Relaxed surfaces of MnZn3Ni4 (P4/mmm)

Miller indices refer to the conventional cell with roughly a = 3.8 Å, c = 6.3 Å. A slab's termination, or an adsorbate's site, needn't be the most stable one. Unless it was free, the lattice is the bulk crystal's, which may come from another functional.

A (112) slab with S added as an adsorbate (Mn10Ni40SZn30, net moment 47.2 μB), relaxed in r2SCAN with the first 48 atoms held:
81
Lattice="5.4575 8.331 0 -5.4575 8.331 0 0 0 22.5495" pbc="T T F"
Zn 0 2.388 5.797
Zn 0 6.544 5.815
Mn -2.729 6.562 5.813
Mn 2.729 6.562 5.813
Zn -2.729 10.695 5.793
Zn 0 10.719 5.797
Zn 2.729 10.695 5.793
Zn 0 14.875 5.815
Ni -1.352 4.441 5.998
Ni 1.352 4.441 5.998
Ni -4.115 8.647 6.049
Ni -1.343 8.647 6.049
Ni 1.343 8.647 6.049
Ni 4.115 8.647 6.049
Ni -1.352 12.772 5.998
Ni 1.352 12.772 5.998
Ni -1.37 2.67 7.924
Ni 1.37 2.67 7.924
Ni -4.093 6.86 7.942
Ni -1.364 6.86 7.942
Ni 1.364 6.86 7.942
Ni 4.093 6.86 7.942
Ni -1.37 11.001 7.924
Ni 1.37 11.001 7.924
Zn 0 0.618 8.022
Zn -2.729 4.781 7.979
Mn 0 4.779 7.966
Zn 2.729 4.781 7.979
Zn -2.729 8.943 8
Zn 0 8.949 8.022
Zn 2.729 8.943 8
Mn 0 13.11 7.966
Zn 0 2.968 10.025
Ni -1.368 5.064 10.021
Ni 1.368 5.064 10.021
Zn -2.729 7.134 10.025
Zn 0 7.134 10.025
Zn 2.729 7.134 10.025
Ni -4.09 9.204 10.028
Ni -1.368 9.204 10.028
Ni 1.368 9.204 10.028
Ni 4.09 9.204 10.028
Mn -2.729 11.299 10.025
Zn 0 11.299 10.025
Mn 2.729 11.299 10.025
Ni -1.368 13.395 10.021
Ni 1.368 13.395 10.021
Zn 0 15.465 10.025
Zn -2.729 5.335 12.045
Zn 0.004 5.322 12.015
Zn 2.729 5.326 12.043
Zn -0.004 13.653 12.015
Mn 0.007 1.167 12.088
Ni -1.376 3.27 12.121
Ni 1.36 3.257 12.129
Ni -4.085 7.415 12.103
Ni -1.372 7.415 12.103
Ni 1.362 7.418 12.096
Ni 4.095 7.418 12.096
Zn -2.729 9.496 12.108
Mn -0.007 9.498 12.088
Zn 2.729 9.489 12.066
Ni -1.36 11.588 12.129
Ni 1.376 11.601 12.121
Ni -1.329 5.604 13.984
Ni 1.338 5.63 13.991
Ni 1.355 9.835 14.05
Ni 4.103 9.835 14.05
Ni 1.329 13.935 13.984
Ni -1.338 13.961 13.991
Zn 0.006 7.72 14.196
Mn 2.729 7.706 14.225
Ni -4.098 9.866 14.157
Ni -1.359 9.866 14.157
Zn -0.006 16.051 14.196
Zn -0.001 3.557 14.251
Mn -2.729 7.603 14.272
Zn 0.001 11.888 14.251
Zn 2.729 11.911 14.259
Zn -2.729 11.958 14.265
S -2.729 9.344 15.764
